Relaxed point defects in Nb5B6 (Cmmm)

Each is one defect in a periodic cell, named by the atoms that it adds and removes. Nearby atoms may have rearranged, and its site needn't be the most stable one. Unless it was free, the lattice is the bulk crystal's, which may come from another functional.

Pt in place of one Nb atom (B54Nb44Pt), relaxed in r2SCAN:
99
Lattice="9.4618 0 0 0 0 -9.9161 -4.7309 11.4011 0" pbc="T T T"
Nb 3.151 0.009 -9.915
Nb 6.316 0.009 -9.915
Nb 1.562 2.602 -9.91
Nb 4.733 2.604 -9.906
Nb 7.905 2.602 -9.91
B 4.734 5.181 -9.901
Nb 4.733 11.381 -9.909
B 1.574 0.89 -8.263
B 4.733 0.908 -8.263
B 7.893 0.89 -8.263
B 0.002 1.76 -8.263
B 3.15 1.865 -8.263
B 6.317 1.865 -8.263
Nb 3.114 4.425 -8.262
Nb 6.352 4.425 -8.262
Pt 0.003 4.519 -8.262
Nb -1.569 6.976 -8.263
Nb 1.574 6.976 -8.263
Nb 4.734 6.956 -8.263
B -1.575 9.537 -8.263
B 1.58 9.537 -8.263
B 4.734 9.525 -8.263
B -3.15 10.487 -8.263
B 0.002 10.503 -8.263
B 3.155 10.487 -8.263
Nb 3.151 0.009 -6.61
Nb 6.316 0.009 -6.61
Nb 1.562 2.602 -6.615
Nb 4.733 2.604 -6.619
Nb 7.905 2.601 -6.615
B -1.581 5.21 -6.597
B 1.587 5.21 -6.597
B 4.734 5.181 -6.624
B 3.159 6.214 -6.609
B 6.309 6.214 -6.609
B 0.003 6.264 -6.597
Nb -3.146 8.791 -6.608
Nb 0.003 8.814 -6.605
Nb 3.151 8.791 -6.608
Nb 4.733 11.381 -6.616
B 1.58 0.909 -4.968
B 4.733 0.91 -4.961
B 7.887 0.909 -4.967
B 0.002 1.862 -4.952
B 3.154 1.865 -4.962
B 6.313 1.865 -4.961
Nb 3.154 4.435 -4.957
Nb 6.313 4.435 -4.957
Nb -1.563 6.966 -4.96
Nb 1.568 6.966 -4.96
Nb 4.733 6.972 -4.956
B -1.574 9.542 -4.957
B 1.579 9.542 -4.957
B 4.733 9.535 -4.961
B -3.148 10.496 -4.958
B 0.003 10.503 -4.957
B 3.153 10.496 -4.958
Nb 0.002 4.417 -4.934
Nb 0.003 0.004 -3.304
Nb 3.159 0.003 -3.304
Nb 6.307 0.003 -3.304
Nb 1.581 2.603 -3.304
Nb 4.733 2.613 -3.305
Nb 7.886 2.603 -3.304
B -1.575 5.185 -3.304
B 1.58 5.185 -3.304
B 4.733 5.186 -3.305
B 0.003 6.211 -3.304
B 3.16 6.21 -3.304
B 6.307 6.21 -3.304
Nb -3.155 8.803 -3.304
Nb 0.003 8.801 -3.305
Nb 3.161 8.803 -3.304
B 0.002 1.862 -1.656
Nb 0.003 4.417 -1.675
Nb 3.154 4.435 -1.652
Nb 6.313 4.435 -1.652
Nb 4.733 6.972 -1.653
B -1.574 9.542 -1.652
B 1.579 9.542 -1.652
B -3.148 10.496 -1.651
B 0.003 10.503 -1.652
B 3.153 10.496 -1.651
B 1.58 0.909 -1.641
B 4.733 0.91 -1.648
B 7.887 0.909 -1.642
B 3.154 1.865 -1.647
B 6.313 1.865 -1.647
Nb -1.563 6.966 -1.649
Nb 1.568 6.966 -1.649
B 4.733 9.535 -1.648
B -1.582 5.21 -0.012
B 1.587 5.21 -0.012
B 3.158 6.214 0.001
B 6.309 6.214 0.001
B 0.003 6.264 -0.012
Nb -3.146 8.791 -0.001
Nb 0.003 8.814 -0.004
Nb 3.151 8.791 -0.001

Pt in place of one B atom (B53Nb45Pt), relaxed in r2SCAN:
99
Lattice="9.4618 0 0 0 0 -9.9161 -4.7309 11.4011 0" pbc="T T T"
B 1.747 0.839 -8.263
B 7.714 0.839 -8.263
B 4.731 0.908 -8.263
Pt 0 1.903 -8.263
B 3.188 1.858 -8.263
B 6.274 1.858 -8.263
Nb 3.159 4.439 -8.263
Nb 6.303 4.439 -8.263
Nb 0 4.541 -8.263
Nb -1.583 6.981 -8.263
Nb 1.583 6.981 -8.263
Nb 4.731 6.982 -8.263
B -1.572 9.521 -8.263
B 1.572 9.521 -8.263
B 4.731 9.565 -8.263
B -3.128 10.488 -8.263
B 0 10.492 -8.263
B 3.128 10.488 -8.263
Nb 4.731 2.598 -6.597
B -1.583 5.197 -6.606
B 1.583 5.197 -6.606
B 4.731 5.196 -6.608
B 0 6.244 -6.598
B 3.155 6.222 -6.607
B 6.307 6.222 -6.607
Nb -3.152 8.791 -6.603
Nb 0 8.793 -6.605
Nb 3.152 8.791 -6.603
Nb -1.562 11.391 -6.596
Nb 1.562 11.391 -6.596
Nb 1.672 2.671 -6.499
Nb 7.79 2.671 -6.499
Nb 4.731 11.328 -6.502
B 0 1.863 -4.95
Nb 0 4.441 -4.957
Nb -1.58 6.974 -4.953
Nb 1.58 6.974 -4.953
Nb 4.731 6.973 -4.953
B -1.576 9.53 -4.954
B 1.576 9.53 -4.954
B 1.58 0.897 -4.95
B 4.731 0.893 -4.945
B 7.882 0.897 -4.95
B 3.173 1.84 -4.929
B 6.289 1.84 -4.929
Nb 3.162 4.443 -4.945
Nb 6.3 4.443 -4.945
B 4.731 9.512 -4.936
B -3.152 10.485 -4.946
B 0 10.482 -4.949
B 3.152 10.485 -4.946
Nb 1.581 2.6 -3.305
Nb 4.731 2.605 -3.305
Nb 7.88 2.6 -3.305
B -1.578 5.193 -3.305
B 1.578 5.193 -3.305
B 4.731 5.196 -3.305
B 0 6.225 -3.305
B 3.153 6.226 -3.305
B 6.309 6.226 -3.305
Nb -3.147 8.786 -3.305
Nb 0 8.79 -3.305
Nb 3.147 8.786 -3.305
Nb -4.731 11.4 -3.305
Nb -1.569 11.388 -3.305
Nb 1.569 11.388 -3.305
B 1.58 0.897 -1.661
B 4.731 0.893 -1.666
B 7.882 0.897 -1.661
B 3.173 1.84 -1.682
B 6.289 1.84 -1.682
B 0 1.863 -1.661
Nb 0 4.441 -1.654
Nb 3.162 4.443 -1.666
Nb 6.3 4.443 -1.666
Nb -1.58 6.974 -1.658
Nb 1.58 6.974 -1.658
Nb 4.731 6.973 -1.658
B -1.576 9.53 -1.657
B 1.576 9.53 -1.657
B 4.731 9.512 -1.675
B -3.152 10.485 -1.665
B 0 10.482 -1.661
B 3.152 10.485 -1.665
Nb 1.672 2.671 -0.112
Nb 7.79 2.671 -0.112
Nb 4.731 11.328 -0.109
Nb 4.731 2.598 -0.014
B -1.583 5.197 -0.004
B 1.583 5.197 -0.004
B 4.731 5.196 -0.002
B 0 6.244 -0.013
B 3.155 6.222 -0.004
B 6.307 6.222 -0.004
Nb -3.152 8.791 -0.007
Nb 0 8.793 -0.006
Nb 3.152 8.791 -0.007
Nb -1.562 11.391 -0.015
Nb 1.562 11.391 -0.015
